Relaxed crystal structures

BiI3 (Cmcm), relaxed in r2SCAN+D4:
{"group": "Cmcm", "cell": {"a": 4.119, "b": 14.007, "c": 11.501}, "sites": [["Bi", "4c", 0, 0.2779, 0.25], ["I", "4c", 0, 0.6098, 0.25], ["I", "8f", 0, 0.1316, 0.5772]]}

BiBr3 (Cmcm), relaxed in r2SCAN+D4:
{"group": "Cmcm", "cell": {"a": 5.629, "b": 17.542, "c": 5.72}, "sites": [["Bi", "4c", 0, 0.1126, 0.25], ["Br", "4c", 0, 0.2597, 0.25], ["Br", "4c", 0, 0.5836, 0.25], ["Br", "4c", 0, 0.9194, 0.25]]}

BiBrCl2 (Cmcm), relaxed in r2SCAN+D4:
{"group": "Cmcm", "cell": {"a": 5.372, "b": 17.138, "c": 5.465}, "sites": [["Bi", "4c", 0, 0.1091, 0.25], ["Br", "4c", 0, 0.2596, 0.25], ["Cl", "4c", 0, 0.5839, 0.25], ["Cl", "4c", 0, 0.9209, 0.25]]}

BiBr3 (Immm), relaxed in r2SCAN+D4:
{"group": "Immm", "cell": {"a": 4.136, "b": 5.69, "c": 11.909}, "sites": [["Bi", "2a", 0, 0, 0], ["Br", "2d", 0, 0.5, 0], ["Br", "4j", 0.5, 0, 0.1681]]}

BiI2Br (Immm), relaxed in r2SCAN+D4:
{"group": "Immm", "cell": {"a": 4.365, "b": 5.722, "c": 13.123}, "sites": [["Bi", "2a", 0, 0, 0], ["Br", "2d", 0, 0.5, 0], ["I", "4j", 0.5, 0, 0.1664]]}

BiBrCl2 (Immm), relaxed in r2SCAN+D4:
{"group": "Immm", "cell": {"a": 4.021, "b": 5.665, "c": 11.272}, "sites": [["Bi", "2a", 0, 0, 0], ["Br", "2d", 0, 0.5, 0], ["Cl", "4j", 0.5, 0, 0.1644]]}

BiCl3 (Immm), relaxed in r2SCAN+D4:
{"group": "Immm", "cell": {"a": 4.017, "b": 5.393, "c": 11.137}, "sites": [["Bi", "2a", 0, 0, 0], ["Cl", "2d", 0, 0.5, 0], ["Cl", "4j", 0.5, 0, 0.1662]]}

BiCl3 (Immm), relaxed in r2SCAN+rVV10:
{"group": "Immm", "cell": {"a": 4.002, "b": 5.386, "c": 11.009}, "sites": [["Bi", "2a", 0, 0, 0], ["Cl", "2d", 0, 0.5, 0], ["Cl", "4j", 0.5, 0, 0.1686]]}

BiSbCl6 (Fddd), relaxed in r2SCAN+rVV10:
{"group": "Fddd", "origin": 1, "cell": {"a": 7.887, "b": 10.651, "c": 21.997}, "sites": [["Bi", "8a", 0, 0, 0], ["Sb", "8b", 0, 0, 0.5], ["Cl", "16f", 0, 0.2535, 0], ["Cl", "32h", 0.2552, 0.001, 0.0838]]}

Bi2BrCl5 (C2/m), relaxed in r2SCAN+D4:
{"group": "C2/m", "cell": {"a": 12.475, "b": 4.02, "c": 11.058, "beta": 115.99}, "sites": [["Bi", "4i", 0.0008, 0, 0.2567], ["Br", "2a", 0, 0, 0], ["Cl", "2c", 0, 0, 0.5], ["Cl", "4i", 0.6659, 0, 0.3399], ["Cl", "4i", 0.3356, 0, 0.1764]]}

BiBrCl2 (C2/m), relaxed in r2SCAN+D4:
{"group": "C2/m", "cell": {"a": 14.507, "b": 4.033, "c": 10.207, "beta": 122.11}, "sites": [["Bi", "2a", 0, 0, 0], ["Bi", "2c", 0, 0, 0.5], ["Br", "4i", 0.108, 0, 0.8318], ["Cl", "4i", 0.6369, 0, 0.1772], ["Cl", "4i", 0.6375, 0, 0.5298]]}

BiCl3 (Cmcm), relaxed in r2SCAN+D4:
{"group": "Cmcm", "cell": {"a": 3.956, "b": 12.048, "c": 8.524}, "sites": [["Bi", "4c", 0, 0.2356, 0.25], ["Cl", "4c", 0, 0.5812, 0.25], ["Cl", "8f", 0, 0.1458, 0.5634]]}
